Relaxed structures: Pnnm PtO2(010) on R-3m MgB9N(01-15)

4 cells of PtO2(010) on 1 of MgB9N(01-15), with [101] along [2-1-10]; the film is strained by +4.8% and −4.9% in the plane and +0.7% along its normal. The learned potential PET-MAD placed the film on the substrate, for up to three pairs of terminations. DFT then relaxed up to 6 Å on each side of the interface, with the rest of the substrate held and the rest of the film rigid, and the same atoms of each slab alone.

The interface (108 B, 12 Mg, 12 N, 80 O and 40 Pt atoms), relaxed in r2SCAN+rVV10:
252
Lattice="5.4759 0 0 -2.7379 10.3321 0 0 0 56" pbc="T T F"
Mg -0.567 3.257 7.406
B -0.041 5.476 7.494
B -1.891 7.983 7.943
B 1.86 7.984 7.912
B -1.345 9.636 8.08
B 1.313 9.641 8.068
B -0.009 0.32 8.179
B 0.856 6.698 8.25
B -0.888 6.709 8.299
B 2.77 2.631 8.499
N -0.016 10.075 8.572
N -0.002 1.68 8.719
B 0.882 5.038 8.849
B -0.893 5.066 8.911
B 2.709 9.051 8.953
B 2.73 1.074 9.289
B 1.301 2.121 9.344
B 4.187 2.083 9.411
B 1.854 3.809 9.419
B 3.622 3.812 9.462
B 0.014 6.202 9.771
Mg 2.711 6.499 9.9
Mg 0.001 8.571 10.085
B 2.726 9.191 10.581
B 3.611 1.246 10.882
B 1.841 1.26 10.861
B 1.284 2.971 10.935
B 4.187 2.96 10.964
B 2.729 4.009 11.015
B 0.864 0.031 11.476
B 4.593 0.02 11.492
B 0.006 6.266 11.502
N 0.001 3.312 11.678
N 2.737 5.36 11.7
B 2.728 2.427 11.848
B -1.86 8.665 11.942
B 1.858 8.659 11.95
B 0 4.661 12.373
B -1.455 5.718 12.423
B 1.455 5.718 12.423
B -0.885 7.414 12.505
B 0.885 7.414 12.505
B 2.738 9.81 12.883
Mg 2.738 0.009 13.145
Mg 0 1.966 13.274
B 2.738 2.497 13.536
B -0.885 4.893 13.913
B 0.885 4.893 13.913
B -1.455 6.589 13.996
B 1.455 6.589 13.996
B 0 7.645 14.046
B 1.867 3.651 14.508
B 3.609 3.651 14.508
B 2.738 9.869 14.572
N 2.738 6.937 14.733
N 0 8.998 14.74
B 0 6.065 14.901
B 1.867 1.951 14.965
B 3.609 1.951 14.965
B 2.738 8.289 15.428
B -1.283 9.346 15.477
B 1.283 9.346 15.477
B 0.885 0.71 15.56
B 4.591 0.71 15.56
B 2.738 3.106 15.937
Mg 0 3.636 16.199
Mg 2.738 5.594 16.329
B 0 6.124 16.59
B -1.853 8.52 16.968
B 1.853 8.52 16.968
B 0 0.941 17.1
B -1.283 10.217 17.05
B 1.283 10.217 17.05
B 2.738 3.165 17.627
B -0.871 7.279 17.563
B 0.871 7.279 17.563
N 2.738 0.232 17.788
N 0 2.293 17.794
B -0.871 5.579 18.019
B 0.871 5.579 18.019
B 2.738 9.693 17.955
B 2.738 1.585 18.482
B 1.283 2.641 18.531
B 4.193 2.641 18.531
B 1.853 4.337 18.614
B 3.623 4.337 18.614
B 0 6.734 18.991
Mg 2.738 7.264 19.253
Mg 0 9.221 19.383
B 2.738 9.752 19.645
B 1.853 1.816 20.022
B 3.623 1.816 20.022
B 1.283 3.512 20.105
B 4.193 3.512 20.105
B 2.738 4.569 20.154
B 0.867 0.582 20.612
B 4.612 0.584 20.594
B -0.018 6.831 20.685
N -0.003 3.884 20.82
N 2.732 5.929 20.847
B 2.748 2.973 21.012
B -1.873 9.225 21.116
B 1.861 9.212 21.078
B -0.016 5.242 21.505
B -1.466 6.284 21.599
B 1.443 6.279 21.572
B -0.9 7.98 21.72
B 0.876 7.975 21.684
B 5.444 0.077 22.03
Mg 2.79 0.635 22.265
Mg -0.007 2.9 22.682
B 2.757 2.957 22.695
B 0.881 5.415 23.031
B -0.896 5.426 23.066
B -1.452 7.099 23.23
B 1.449 7.114 23.152
B 0.01 8.159 23.261
B 1.871 4.168 23.519
B 3.587 4.203 23.614
B 5.393 0.288 23.679
N 2.71 7.526 23.862
N 0.08 9.55 23.938
B 1.893 2.5 24.142
B 0.03 6.54 24.107
B 3.617 2.582 24.199
B 2.637 8.725 24.586
B 1.394 9.887 24.641
B 0.912 1.256 24.718
B 4.588 1.363 24.746
B -1.044 10.044 24.695
B 2.65 3.82 24.98
O -1.687 9.043 25.537
O 0.213 6.416 25.554
O -0.041 1.46 25.919
O 2.429 4.466 26.156
Mg 2.075 6.434 26.471
Pt 0.494 4.57 26.772
Pt -1.177 7.352 26.767
Pt 2.333 9.987 26.813
O 2.558 8.144 27.66
Pt 2.629 1.999 27.824
O -0.792 5.749 27.872
O 3.81 0.465 28.117
O 1.239 3.344 28.101
O 1.026 0.685 28.205
O 4.111 3.229 28.226
O 2.01 5.802 28.413
O 0.035 8.314 28.463
Pt 3.587 4.94 29.318
Pt 0.147 2.34 29.377
Pt 1.6 7.486 29.385
Pt -0.37 10.002 29.413
O -0.39 3.976 30.388
O 3.102 6.549 30.411
O 1.661 1.381 30.462
O 1.033 9.092 30.491
O 4.424 1.371 30.624
O 2.393 3.976 30.612
O 0.364 6.558 30.622
O -1.717 9.131 30.581
Pt 0.892 4.885 31.644
Pt 2.929 2.311 31.658
Pt -1.148 7.475 31.651
Pt 2.269 10.063 31.665
O 3.497 0.65 32.683
O 1.444 3.233 32.683
O -0.61 5.816 32.683
O 2.813 8.399 32.683
O 0.76 0.65 32.916
O 4.183 3.233 32.916
O 2.129 5.816 32.916
O 0.076 8.399 32.916
Pt 0.218 2.324 33.938
Pt 3.64 4.907 33.938
Pt 1.587 7.49 33.938
Pt -0.467 10.073 33.938
O 1.732 1.418 34.958
O -0.321 4.001 34.958
O 3.101 6.584 34.958
O 1.047 9.167 34.958
O 4.469 1.416 35.192
O 2.415 3.999 35.192
O 0.362 6.582 35.192
O -1.691 9.165 35.192
Pt 2.957 2.326 36.215
Pt 0.904 4.909 36.215
Pt -1.15 7.492 36.215
Pt 2.273 10.075 36.215
O 3.497 0.65 37.237
O 1.444 3.233 37.237
O -0.61 5.816 37.237
O 2.813 8.399 37.237
O 0.76 0.65 37.471
O 4.183 3.233 37.471
O 2.129 5.816 37.471
O 0.076 8.399 37.471
Pt 0.218 2.324 38.492
Pt 3.64 4.907 38.492
Pt 1.587 7.49 38.492
Pt -0.467 10.073 38.492
O 1.732 1.418 39.512
O -0.321 4.001 39.512
O 3.101 6.584 39.512
O 1.047 9.167 39.512
O 4.469 1.416 39.747
O 2.415 3.999 39.747
O 0.362 6.582 39.747
O -1.691 9.165 39.747
Pt 2.957 2.326 40.769
Pt 0.904 4.909 40.769
Pt -1.15 7.492 40.769
Pt 2.273 10.075 40.769
O 3.497 0.65 41.791
O 1.444 3.233 41.791
O -0.61 5.816 41.791
O 2.813 8.399 41.791
O 0.76 0.65 42.025
O 4.183 3.233 42.025
O 2.129 5.816 42.025
O 0.076 8.399 42.025
Pt 0.218 2.324 43.046
Pt 3.64 4.907 43.046
Pt 1.587 7.49 43.046
Pt -0.467 10.073 43.046
O 1.73 1.41 44.075
O -0.324 3.993 44.075
O 3.098 6.576 44.075
O 1.045 9.159 44.075
O 4.454 1.4 44.279
O 2.4 3.983 44.279
O 0.347 6.566 44.279
O -1.707 9.149 44.279
Pt 2.964 2.334 45.327
Pt 0.91 4.917 45.327
Pt -1.143 7.5 45.327
Pt 2.279 10.083 45.327
O 3.552 0.705 46.443
O 1.499 3.288 46.443
O -0.555 5.871 46.443
O 2.868 8.454 46.443
O 0.787 0.687 46.514
O 4.209 3.27 46.514
O 2.156 5.853 46.514
O 0.102 8.436 46.514
Pt 0.198 2.317 47.582
Pt 3.621 4.9 47.582
Pt 1.567 7.483 47.582
Pt -0.486 10.066 47.582
O 1.571 1.298 48.632
O -0.483 3.881 48.632
O 2.94 6.464 48.632
O 0.886 9.047 48.632

The slab of R-3m MgB9N(01-15) alone (108 B, 12 Mg and 12 N atoms), relaxed in r2SCAN+rVV10:
132
Lattice="5.4759 0 0 -2.7379 10.3321 0 0 0 32" pbc="T T F"
Mg -0.567 3.257 7.14
B -0.041 5.476 7.227
B 1.86 7.984 7.646
B -1.891 7.983 7.677
B -1.345 9.636 7.814
B 1.313 9.641 7.801
B -0.009 0.32 7.912
B -0.888 6.709 8.032
B 0.856 6.698 7.984
B 2.77 2.631 8.233
N -0.016 10.075 8.305
N -0.002 1.68 8.452
B 0.882 5.038 8.582
B -0.893 5.066 8.645
B 2.709 9.051 8.686
B 2.73 1.074 9.023
B 1.301 2.121 9.078
B 4.187 2.083 9.145
B 1.854 3.809 9.153
B 3.622 3.812 9.196
B 0.014 6.202 9.505
Mg 2.711 6.499 9.634
Mg 0.001 8.571 9.818
B 2.726 9.191 10.315
B 3.611 1.246 10.615
B 1.841 1.26 10.594
B 1.284 2.971 10.668
B 4.187 2.96 10.698
B 2.729 4.009 10.749
B 0.864 0.031 11.209
B 4.593 0.02 11.225
B 0.006 6.266 11.235
N 0.001 3.312 11.412
N 2.737 5.36 11.433
B 2.728 2.427 11.582
B -1.86 8.665 11.676
B 1.858 8.659 11.683
B 0 4.661 12.107
B -1.455 5.718 12.156
B 1.455 5.718 12.156
B -0.885 7.414 12.239
B 0.885 7.414 12.239
B 2.738 9.81 12.616
Mg 2.738 0.009 12.878
Mg 0 1.966 13.008
B 2.738 2.497 13.27
B -0.885 4.893 13.647
B 0.885 4.893 13.647
B -1.455 6.589 13.73
B 1.455 6.589 13.73
B 0 7.645 13.779
B 1.867 3.651 14.242
B 3.609 3.651 14.242
B 2.738 9.869 14.306
N 2.738 6.937 14.467
N 0 8.998 14.473
B 0 6.065 14.634
B 1.867 1.951 14.699
B 3.609 1.951 14.699
B 2.738 8.289 15.161
B -1.283 9.346 15.211
B 1.283 9.346 15.211
B 0.885 0.71 15.293
B 4.591 0.71 15.293
B 2.738 3.106 15.671
Mg 0 3.636 15.932
Mg 2.738 5.594 16.062
B 0 6.124 16.324
B -1.853 8.52 16.701
B 1.853 8.52 16.701
B 0 0.941 16.834
B -1.283 10.217 16.784
B 1.283 10.217 16.784
B -0.871 7.279 17.296
B 0.871 7.279 17.296
B 2.738 3.165 17.36
N 2.738 0.232 17.521
N 0 2.293 17.528
B 2.738 9.693 17.689
B -0.871 5.579 17.753
B 0.871 5.579 17.753
B 2.738 1.585 18.216
B 1.283 2.641 18.265
B 4.193 2.641 18.265
B 1.853 4.337 18.348
B 3.623 4.337 18.348
B 0 6.734 18.725
Mg 2.738 7.264 18.987
Mg 0 9.221 19.117
B 2.738 9.752 19.378
B 1.853 1.816 19.756
B 3.623 1.816 19.756
B 1.283 3.512 19.838
B 4.193 3.512 19.838
B 2.738 4.569 19.888
B 0.876 0.574 20.329
B 4.598 0.569 20.332
B 0.006 6.809 20.41
N 0 3.859 20.57
N 2.733 5.926 20.572
B 2.735 2.995 20.771
B -1.852 9.214 20.778
B 1.869 9.202 20.79
B 0 5.216 21.237
B -1.456 6.278 21.287
B 1.452 6.263 21.316
B -0.874 7.984 21.387
B 0.897 7.97 21.411
B 0.005 0.03 21.726
Mg 2.749 0.605 22.144
Mg 0.013 2.675 22.36
B 2.732 2.966 22.555
B -0.888 5.438 22.754
B 0.868 5.427 22.794
B -1.435 7.136 22.843
B 1.431 7.096 22.912
B 0.011 8.157 22.971
B 3.651 4.198 23.319
B 0.008 0.121 23.357
B 1.786 4.186 23.386
N 2.74 7.519 23.561
N 0.013 9.467 23.749
B -0.022 6.591 23.796
B 3.666 2.435 23.969
B 1.813 2.454 24.007
B 2.776 8.885 23.971
B -1.295 9.959 24.243
B 1.305 9.988 24.203
B 0.865 1.17 24.505
B 4.634 1.183 24.489
B 2.761 3.655 24.594
Mg 3.597 6.067 24.965

The strained slab of Pnnm PtO2(010) alone (80 O and 40 Pt atoms), relaxed in r2SCAN+rVV10:
120
Lattice="5.4759 0 0 -2.7379 10.3321 0 0 0 35.84" pbc="T T F"
O 4.297 1.327 6.608
O 2.243 3.909 6.608
O 0.19 6.493 6.608
O -1.864 9.075 6.608
Pt 2.932 2.378 7.669
Pt 0.879 4.961 7.669
Pt -1.175 7.544 7.669
Pt 2.247 10.127 7.669
O 3.524 0.737 8.735
O 1.47 3.321 8.735
O -0.583 5.903 8.735
O 2.839 8.486 8.735
O 0.811 0.722 8.846
O 4.234 3.306 8.846
O 2.18 5.889 8.846
O 0.126 8.472 8.846
Pt 0.234 2.364 9.942
Pt 3.657 4.947 9.941
Pt 1.603 7.53 9.942
Pt -0.45 10.113 9.942
O 1.72 1.423 10.98
O -0.333 4.006 10.98
O 3.089 6.589 10.98
O 1.036 9.172 10.98
O 4.461 1.423 11.181
O 2.408 4.006 11.181
O 0.354 6.589 11.181
O -1.7 9.172 11.181
Pt 2.961 2.348 12.219
Pt 0.907 4.931 12.219
Pt -1.146 7.514 12.219
Pt 2.276 10.097 12.219
O 3.509 0.686 13.246
O 1.455 3.269 13.246
O -0.598 5.852 13.246
O 2.824 8.435 13.246
O 0.772 0.686 13.48
O 4.194 3.269 13.48
O 2.141 5.852 13.48
O 0.087 8.435 13.48
Pt 0.229 2.36 14.501
Pt 3.651 4.943 14.501
Pt 1.598 7.526 14.501
Pt -0.455 10.109 14.501
O 1.743 1.454 15.521
O -0.31 4.037 15.521
O 3.112 6.62 15.521
O 1.059 9.203 15.521
O 4.48 1.452 15.756
O 2.427 4.035 15.756
O 0.373 6.618 15.756
O -1.68 9.201 15.756
Pt 2.968 2.362 16.779
Pt 0.915 4.945 16.779
Pt -1.139 7.528 16.779
Pt 2.284 10.111 16.779
O 3.509 0.686 17.8
O 1.455 3.269 17.8
O -0.598 5.852 17.8
O 2.824 8.435 17.8
O 0.772 0.686 18.034
O 4.194 3.269 18.034
O 2.141 5.852 18.034
O 0.087 8.435 18.034
Pt 0.229 2.36 19.056
Pt 3.651 4.943 19.056
Pt 1.598 7.526 19.056
Pt -0.455 10.109 19.056
O 1.743 1.454 20.075
O -0.31 4.037 20.075
O 3.112 6.62 20.075
O 1.059 9.203 20.075
O 4.48 1.452 20.31
O 2.427 4.035 20.31
O 0.373 6.618 20.31
O -1.68 9.201 20.31
Pt 2.968 2.362 21.333
Pt 0.915 4.945 21.333
Pt -1.139 7.528 21.333
Pt 2.284 10.111 21.333
O 3.509 0.686 22.355
O 1.455 3.269 22.355
O -0.598 5.852 22.355
O 2.824 8.435 22.355
O 0.772 0.686 22.588
O 4.194 3.269 22.588
O 2.141 5.852 22.588
O 0.087 8.435 22.588
Pt 0.229 2.36 23.61
Pt 3.651 4.943 23.61
Pt 1.598 7.526 23.61
Pt -0.455 10.109 23.61
O 1.741 1.446 24.638
O -0.313 4.029 24.638
O 3.11 6.612 24.638
O 1.056 9.195 24.638
O 4.465 1.436 24.842
O 2.411 4.019 24.842
O 0.358 6.602 24.842
O -1.696 9.185 24.842
Pt 2.975 2.37 25.891
Pt 0.922 4.953 25.891
Pt -1.132 7.536 25.891
Pt 2.291 10.119 25.891
O 3.564 0.741 27.006
O 1.51 3.324 27.006
O -0.543 5.907 27.006
O 2.879 8.49 27.006
O 0.798 0.723 27.077
O 4.22 3.306 27.077
O 2.167 5.889 27.077
O 0.113 8.472 27.077
Pt 0.209 2.353 28.145
Pt 3.632 4.936 28.145
Pt 1.578 7.519 28.145
Pt -0.475 10.102 28.145
O 1.582 1.334 29.195
O -0.472 3.917 29.195
O 2.951 6.5 29.195
O 0.897 9.083 29.195

The interface (108 B, 12 Mg, 12 N, 80 O and 40 Pt atoms), relaxed in r2SCAN+rVV10:
252
Lattice="5.4759 0 0 -2.7379 10.3321 0 0 0 56" pbc="T T F"
Mg 2.738 5.805 7.384
B -0.011 5.584 7.623
B -1.889 8.007 8.007
B 1.888 8.005 8.003
B -1.332 9.628 8.155
B 1.326 9.626 8.158
B 0.002 0.324 8.3
B -0.867 6.78 8.504
B 0.862 6.778 8.493
B 2.737 2.641 8.717
N -0.001 10.081 8.653
N -0.001 1.611 8.885
B -0.869 5.066 8.981
B 0.869 5.067 8.974
B 2.732 9.067 9.068
B 2.737 1.072 9.395
B 1.276 2.125 9.461
B 4.197 2.125 9.46
B 1.84 3.83 9.536
B 3.637 3.829 9.54
B 0.002 6.211 9.917
Mg 0.012 8.635 10.226
Mg 2.741 6.781 10.292
B 2.736 9.203 10.691
B 1.849 1.264 10.972
B 3.623 1.263 10.973
B 1.282 2.975 11.054
B 4.193 2.974 11.054
B 2.736 4.027 11.11
B 0.874 0.033 11.6
B 4.599 0.03 11.602
B 0.001 6.258 11.634
N 0 3.318 11.788
N 2.738 5.366 11.82
B 2.737 2.442 11.948
B -1.855 8.671 12.063
B 1.856 8.669 12.064
B 0 4.661 12.495
B -1.455 5.718 12.545
B 1.455 5.718 12.545
B -0.885 7.414 12.627
B 0.885 7.414 12.627
B 2.738 9.81 13.005
Mg 2.738 0.009 13.267
Mg 0 1.966 13.396
B 2.738 2.497 13.658
B -0.885 4.893 14.035
B 0.885 4.893 14.035
B -1.455 6.589 14.118
B 1.455 6.589 14.118
B 0 7.645 14.168
B 1.867 3.651 14.63
B 3.609 3.651 14.63
B 2.738 9.869 14.694
N 2.738 6.937 14.855
N 0 8.998 14.862
B 0 6.065 15.023
B 1.867 1.951 15.087
B 3.609 1.951 15.087
B 2.738 8.289 15.55
B -1.283 9.346 15.599
B 1.283 9.346 15.599
B 0.885 0.71 15.682
B 4.591 0.71 15.682
B 2.738 3.106 16.059
Mg 0 3.636 16.321
Mg 2.738 5.594 16.451
B 0 6.124 16.712
B -1.853 8.52 17.09
B 1.853 8.52 17.09
B 0 0.941 17.222
B -1.283 10.217 17.172
B 1.283 10.217 17.172
B 2.738 3.165 17.749
B -0.871 7.279 17.685
B 0.871 7.279 17.685
N 2.738 0.232 17.91
N 0 2.293 17.916
B -0.871 5.579 18.141
B 0.871 5.579 18.141
B 2.738 9.693 18.077
B 2.738 1.585 18.604
B 1.283 2.641 18.653
B 4.193 2.641 18.653
B 1.853 4.337 18.736
B 3.623 4.337 18.736
B 0 6.734 19.113
Mg 2.738 7.264 19.375
Mg 0 9.221 19.505
B 2.738 9.752 19.767
B 1.853 1.816 20.144
B 3.623 1.816 20.144
B 1.283 3.512 20.227
B 4.193 3.512 20.227
B 2.738 4.569 20.276
B 0.874 0.581 20.721
B 4.616 0.58 20.738
B 0.026 6.812 20.8
N 0.003 3.879 20.949
N 2.756 5.921 20.973
B 2.7 2.972 21.135
B -1.851 9.204 21.18
B 1.883 9.206 21.199
B 0.032 5.235 21.648
B -1.426 6.277 21.695
B 1.478 6.276 21.72
B -0.868 7.968 21.778
B 0.905 7.971 21.803
B 0.043 0.039 22.142
Mg 2.742 0.588 22.446
Mg 0.11 2.79 22.721
B 2.698 2.988 22.833
B -0.848 5.44 23.167
B 0.922 5.454 23.231
B -1.454 7.129 23.268
B 1.471 7.128 23.323
B 0.009 8.182 23.33
B 3.665 4.182 23.627
B 5.425 0.036 23.795
B 1.975 4.261 23.783
N 2.76 7.542 23.936
B 3.703 2.471 24.142
N 0.009 9.535 24.054
B -0.041 6.622 24.24
B 1.925 2.584 24.404
B 2.847 8.781 24.648
B 1.317 9.898 24.631
B 4.639 1.217 24.796
B 0.878 1.376 24.86
B 3.084 3.761 25.101
B -1.052 9.508 25.148
O -0.162 6.58 25.704
O 1.44 0.471 25.837
O 1.797 9.086 25.808
O 3.651 4.135 26.311
Mg 0.231 4.708 26.699
Pt 3.472 6.112 26.794
Pt 0.057 8.433 26.766
Pt 5.079 0.502 26.859
Pt 2.031 2.861 26.868
O -1.731 7.951 27.485
O 0.098 2.339 27.559
O 1.867 5.403 27.606
O 0.531 10.268 27.645
O -0.597 5.037 28.474
O 1.271 7.737 28.618
O 2.665 2.545 28.68
O -2.187 10.28 28.661
Pt 2.388 0.617 29.312
Pt 4.551 3.178 29.29
Pt 1.068 5.871 29.329
Pt 3.053 8.411 29.315
O 2.846 6.535 30.048
O 4.138 1.335 30.101
O 0.794 3.942 30.052
O -0.636 9.1 30.072
O 3.533 3.942 30.804
O 1.466 1.321 30.884
O 0.107 6.496 30.912
O 2.184 9.044 30.936
Pt 5.186 0.599 31.622
Pt 1.779 3.188 31.605
Pt 3.831 5.784 31.614
Pt 0.394 8.361 31.626
O 0.245 2.287 32.649
O 2.298 4.87 32.649
O -1.124 7.453 32.649
O 0.929 10.036 32.649
O 2.984 2.287 32.883
O -0.439 4.87 32.883
O 1.615 7.453 32.883
O -1.808 10.036 32.883
Pt 2.441 0.613 33.904
Pt 4.494 3.196 33.904
Pt 1.072 5.779 33.904
Pt 3.125 8.362 33.904
O 3.955 1.518 34.924
O 0.533 4.101 34.924
O 2.586 6.684 34.924
O -0.836 9.267 34.924
O 1.216 1.52 35.159
O 3.269 4.103 35.159
O -0.153 6.686 35.159
O 1.9 9.269 35.159
Pt 5.18 0.611 36.181
Pt 1.758 3.194 36.181
Pt 3.811 5.777 36.181
Pt 0.389 8.36 36.181
O 0.245 2.287 37.203
O 2.298 4.87 37.203
O -1.124 7.453 37.203
O 0.929 10.036 37.203
O 2.984 2.287 37.437
O -0.439 4.87 37.437
O 1.615 7.453 37.437
O -1.808 10.036 37.437
Pt 2.441 0.613 38.459
Pt 4.494 3.196 38.459
Pt 1.072 5.779 38.459
Pt 3.125 8.362 38.459
O 3.955 1.518 39.478
O 0.533 4.101 39.478
O 2.586 6.684 39.478
O -0.836 9.267 39.478
O 1.216 1.52 39.713
O 3.269 4.103 39.713
O -0.153 6.686 39.713
O 1.9 9.269 39.713
Pt 5.18 0.611 40.736
Pt 1.758 3.194 40.736
Pt 3.811 5.777 40.736
Pt 0.389 8.36 40.736
O 0.245 2.287 41.758
O 2.298 4.87 41.758
O -1.124 7.453 41.758
O 0.929 10.036 41.758
O 2.984 2.287 41.991
O -0.439 4.87 41.991
O 1.615 7.453 41.991
O -1.808 10.036 41.991
Pt 2.441 0.613 43.013
Pt 4.494 3.196 43.013
Pt 1.072 5.779 43.013
Pt 3.125 8.362 43.013
O 3.953 1.526 44.041
O 0.53 4.109 44.041
O 2.584 6.692 44.041
O -0.839 9.275 44.041
O 1.201 1.537 44.245
O 3.254 4.12 44.245
O -0.168 6.703 44.245
O 1.885 9.286 44.245
Pt 5.187 0.603 45.293
Pt 1.764 3.186 45.293
Pt 3.818 5.769 45.293
Pt 0.395 8.352 45.293
O 0.3 2.232 46.409
O 2.353 4.815 46.409
O -1.069 7.398 46.409
O 0.984 9.981 46.409
O 3.01 2.249 46.48
O -0.412 4.832 46.48
O 1.641 7.415 46.48
O -1.782 9.998 46.48
Pt 2.421 0.62 47.548
Pt 4.475 3.203 47.548
Pt 1.052 5.786 47.548
Pt 3.106 8.369 47.548
O 3.794 1.639 48.598
O 0.371 4.222 48.598
O 2.425 6.805 48.598
O -0.998 9.388 48.598

The slab of R-3m MgB9N(01-15) alone (108 B, 12 Mg and 12 N atoms), relaxed in r2SCAN+rVV10:
132
Lattice="5.4759 0 0 -2.7379 10.3321 0 0 0 32" pbc="T T F"
Mg 2.738 5.805 6.992
B -0.011 5.584 7.23
B -1.889 8.007 7.614
B 1.888 8.005 7.61
B -1.332 9.628 7.763
B 1.326 9.626 7.766
B 0.002 0.324 7.908
B -0.867 6.78 8.112
B 0.862 6.778 8.1
B 2.737 2.641 8.325
N -0.001 10.081 8.26
N -0.001 1.611 8.492
B -0.869 5.066 8.588
B 0.869 5.067 8.581
B 2.732 9.067 8.675
B 2.737 1.072 9.003
B 1.276 2.125 9.069
B 4.197 2.125 9.067
B 1.84 3.83 9.143
B 3.637 3.829 9.147
B 0.002 6.211 9.524
Mg 0.012 8.635 9.834
Mg 2.741 6.781 9.899
B 2.736 9.203 10.299
B 1.849 1.264 10.579
B 3.623 1.263 10.58
B 1.282 2.975 10.661
B 4.193 2.974 10.661
B 2.736 4.027 10.717
B 0.874 0.033 11.207
B 4.599 0.03 11.209
B 0.001 6.258 11.241
N 0 3.318 11.395
N 2.738 5.366 11.427
B 2.737 2.442 11.555
B -1.855 8.671 11.67
B 1.856 8.669 11.671
B 0 4.661 12.103
B -1.455 5.718 12.152
B 1.455 5.718 12.152
B -0.885 7.414 12.235
B 0.885 7.414 12.235
B 2.738 9.81 12.612
Mg 2.738 0.009 12.874
Mg 0 1.966 13.004
B 2.738 2.497 13.265
B -0.885 4.893 13.643
B 0.885 4.893 13.643
B -1.455 6.589 13.725
B 1.455 6.589 13.725
B 0 7.645 13.775
B 1.867 3.651 14.238
B 3.609 3.651 14.238
B 2.738 9.869 14.302
N 2.738 6.937 14.463
N 0 8.998 14.469
B 0 6.065 14.63
B 1.867 1.951 14.694
B 3.609 1.951 14.694
B 2.738 8.289 15.157
B -1.283 9.346 15.206
B 1.283 9.346 15.206
B 0.885 0.71 15.289
B 4.591 0.71 15.289
B 2.738 3.106 15.666
Mg 0 3.636 15.928
Mg 2.738 5.594 16.058
B 0 6.124 16.32
B -1.853 8.52 16.697
B 1.853 8.52 16.697
B 0 0.941 16.829
B -1.283 10.217 16.78
B 1.283 10.217 16.78
B -0.871 7.279 17.292
B 0.871 7.279 17.292
B 2.738 3.165 17.356
N 2.738 0.232 17.517
N 0 2.293 17.523
B -0.871 5.579 17.748
B 0.871 5.579 17.748
B 2.738 9.693 17.684
B 2.738 1.585 18.211
B 1.283 2.641 18.261
B 4.193 2.641 18.261
B 1.853 4.337 18.343
B 3.623 4.337 18.343
B 0 6.734 18.721
Mg 2.738 7.264 18.982
Mg 0 9.221 19.112
B 2.738 9.752 19.374
B 1.853 1.816 19.751
B 3.623 1.816 19.751
B 1.283 3.512 19.834
B 4.193 3.512 19.834
B 2.738 4.569 19.883
B 0.866 0.579 20.333
B 4.593 0.574 20.325
B -0.014 6.81 20.424
N -0.002 3.869 20.569
N 2.728 5.923 20.581
B 2.757 2.986 20.755
B -1.869 9.218 20.794
B 1.858 9.212 20.78
B -0.019 5.209 21.264
B -1.475 6.275 21.319
B 1.447 6.267 21.309
B -0.894 7.982 21.398
B 0.882 7.975 21.389
B 5.449 0.043 21.729
Mg 2.673 0.697 22.104
Mg -0.049 2.732 22.367
B 2.768 3.035 22.474
B -0.93 5.438 22.839
B 0.886 5.417 22.804
B -1.48 7.147 22.898
B 1.47 7.145 22.881
B 0.012 8.219 22.953
B 5.429 0.171 23.374
B 1.853 4.186 23.385
B 3.552 4.236 23.491
N 2.725 7.626 23.509
B -0.002 6.62 23.573
N 0.015 9.528 23.737
B 1.886 2.45 23.845
B 3.634 2.583 24.044
B 2.817 8.934 23.973
B 1.263 10.102 24.2
B -1.313 9.971 24.256
B 0.887 1.203 24.426
B 4.639 1.291 24.517
B 2.572 3.702 24.87
Mg 0.41 3.131 25.591
